Relaxed structures: P-6m2 LiPd(10-11) on Fm-3m Cu(110)

4 cells of LiPd(10-11) on 6 of Cu(110), with [11-2-3] along [1-10]; the film is strained by +4.2% and −1.5% in the plane and −1.0% along its normal. The learned potential PET-MAD placed the film on the substrate, for up to three pairs of terminations. DFT then relaxed up to 6 Å on each side of the interface, with the rest of the substrate held and the rest of the film rigid, and the same atoms of each slab alone.

The interface (60 Cu, 24 Li and 24 Pd atoms), relaxed in r2SCAN+rVV10:
108
Lattice="-5.0479 0 0 -2.5239 -10.7081 0 0 0 36" pbc="T T F"
Cu -6.306 -8.925 6.553
Cu -3.782 -8.925 6.553
Cu -6.306 -5.356 6.553
Cu -3.782 -5.356 6.553
Cu -3.782 -1.787 6.553
Cu -1.258 -1.787 6.553
Cu -5.044 -7.141 7.688
Cu -2.52 -7.141 7.688
Cu -5.044 -3.571 7.688
Cu -2.52 -3.571 7.688
Cu -5.044 -0.002 7.688
Cu -2.52 -0.002 7.688
Cu -6.305 -8.923 8.985
Cu -3.781 -8.923 8.985
Cu -6.305 -5.354 8.985
Cu -3.781 -5.354 8.985
Cu -3.781 -1.784 8.985
Cu -1.257 -1.784 8.985
Cu -5.046 -7.139 10.22
Cu -2.523 -7.139 10.22
Cu -5.046 -3.57 10.22
Cu -2.523 -3.57 10.22
Cu -5.046 0 10.22
Cu -2.523 0 10.22
Cu -6.31 -8.924 11.459
Cu -3.786 -8.924 11.459
Cu -3.786 -5.354 11.459
Cu -1.262 -5.354 11.459
Cu -3.786 -1.785 11.459
Cu -1.262 -1.785 11.459
Cu -5.044 -7.125 12.713
Cu -2.523 -7.126 12.714
Cu -5.042 -3.567 12.719
Cu -2.52 -3.568 12.728
Cu -5.045 -0.013 12.713
Cu -2.523 -0.012 12.716
Cu -6.304 -8.921 13.945
Cu -3.782 -8.925 13.953
Cu -6.299 -5.329 13.986
Cu -3.777 -5.334 13.99
Cu -3.777 -1.805 13.987
Cu -1.255 -1.802 13.991
Cu -5.026 -7.116 15.194
Cu -2.51 -7.118 15.19
Cu -5.036 -3.565 15.243
Cu -5.032 -0.019 15.193
Cu -2.512 -0.017 15.2
Cu -2.517 -3.568 15.272
Cu -6.245 -8.918 16.407
Cu -3.726 -8.92 16.421
Cu -6.31 -5.386 16.516
Cu -3.776 -1.764 16.55
Cu -1.27 -1.76 16.529
Cu -3.785 -5.359 16.555
Cu -7.443 -10.595 17.646
Cu -2.462 -7.232 17.65
Cu -4.955 -10.586 17.689
Cu -4.952 -7.255 17.677
Cu -5.148 -3.57 17.689
Cu -2.598 -3.571 17.781
Pd -6.21 -5.643 19.116
Pd -1.069 -1.463 19.141
Pd -3.595 -8.954 19.208
Li -6.179 -8.842 19.201
Li -3.619 -1.395 19.267
Li -3.622 -5.958 19.422
Pd -4.488 -3.653 20.016
Li -1.98 -3.533 20.075
Li -4.625 -10.502 21.079
Pd -7.105 -10.333 21.148
Li -4.803 -7.732 21.117
Pd -2.237 -7.539 21.334
Li -5.501 -5.269 21.51
Li -0.776 -2.047 21.582
Pd -3.303 -2.099 21.735
Pd -2.886 -4.95 21.761
Li -3.232 -9.195 23.14
Li -3.772 -6.655 23.334
Li -4.415 -3.801 23.336
Pd -5.734 -8.734 23.407
Li -4.834 -0.906 23.401
Pd -6.264 -6.053 23.642
Pd -1.787 -3.299 23.637
Pd -2.318 -0.575 23.623
Li -6.577 -10.399 25.337
Li -2.16 -7.722 25.337
Li -2.791 -5.045 25.337
Li -3.422 -2.368 25.337
Pd -4.013 -9.681 25.625
Pd -4.644 -7.004 25.625
Pd -5.275 -4.327 25.625
Pd -0.858 -1.65 25.625
Li -5.615 -8.74 27.394
Li -6.245 -6.063 27.394
Li -1.829 -3.386 27.394
Li -2.46 -0.709 27.394
Pd -3.11 -8.034 27.65
Pd -3.741 -5.357 27.65
Pd -4.372 -2.68 27.65
Pd -5.003 -0.003 27.65
Li -4.037 -9.783 29.595
Pd -6.574 -9.053 29.601
Li -4.668 -7.106 29.595
Pd -2.157 -6.376 29.601
Li -5.299 -4.429 29.595
Pd -2.788 -3.699 29.601
Li -0.882 -1.752 29.595
Pd -3.419 -1.022 29.601

The strained slab of P-6m2 LiPd(10-11) alone (24 Li and 24 Pd atoms), relaxed in r2SCAN+rVV10:
48
Lattice="-5.0479 0 0 -2.5239 -10.7081 0 0 0 24" pbc="T T F"
Li -5.479 -10.185 6.701
Li -6.113 -7.509 6.701
Li -1.694 -4.832 6.703
Li -2.325 -2.155 6.701
Pd -2.944 -9.334 7.286
Pd -3.576 -6.656 7.286
Pd -4.206 -3.98 7.287
Pd -4.837 -1.302 7.286
Li -4.596 -8.401 8.881
Li -5.227 -5.724 8.881
Li -0.81 -3.047 8.881
Li -1.44 -0.37 8.881
Pd -6.389 -10.335 9.217
Pd -1.973 -7.658 9.217
Pd -2.603 -4.981 9.218
Pd -3.234 -2.303 9.217
Li -3.001 -9.397 10.902
Li -3.632 -6.72 10.901
Li -4.264 -4.043 10.901
Li -4.894 -1.366 10.902
Pd -5.485 -8.688 11.259
Pd -6.116 -6.011 11.258
Pd -1.699 -3.333 11.259
Pd -2.33 -0.656 11.259
Li -6.491 -10.431 12.972
Li -2.074 -7.754 12.972
Li -2.705 -5.077 12.972
Li -3.336 -2.4 12.972
Pd -3.926 -9.713 13.26
Pd -4.557 -7.036 13.26
Pd -5.188 -4.359 13.26
Pd -0.771 -1.682 13.26
Li -5.528 -8.772 15.029
Li -6.159 -6.095 15.029
Li -1.742 -3.418 15.029
Li -2.373 -0.741 15.029
Pd -3.023 -8.066 15.285
Pd -3.654 -5.389 15.285
Pd -4.285 -2.712 15.285
Pd -4.916 -0.035 15.285
Li -3.95 -9.815 17.23
Pd -6.487 -9.085 17.236
Li -4.581 -7.138 17.23
Pd -2.07 -6.408 17.236
Li -5.212 -4.461 17.23
Pd -2.701 -3.731 17.236
Li -0.795 -1.784 17.23
Pd -3.332 -1.054 17.236
